Relaxed crystal structures

Ni2PtO4 (Cmmm), relaxed in r2SCAN:
{"group": "Cmmm", "cell": {"a": 5.829, "b": 8.502, "c": 3.043}, "sites": [["Pt", "2a", 0, 0, 0], ["Ni", "4f", 0.25, 0.25, 0.5], ["O", "4i", 0, 0.2368, 0], ["O", "4h", 0.2263, 0, 0.5]]}
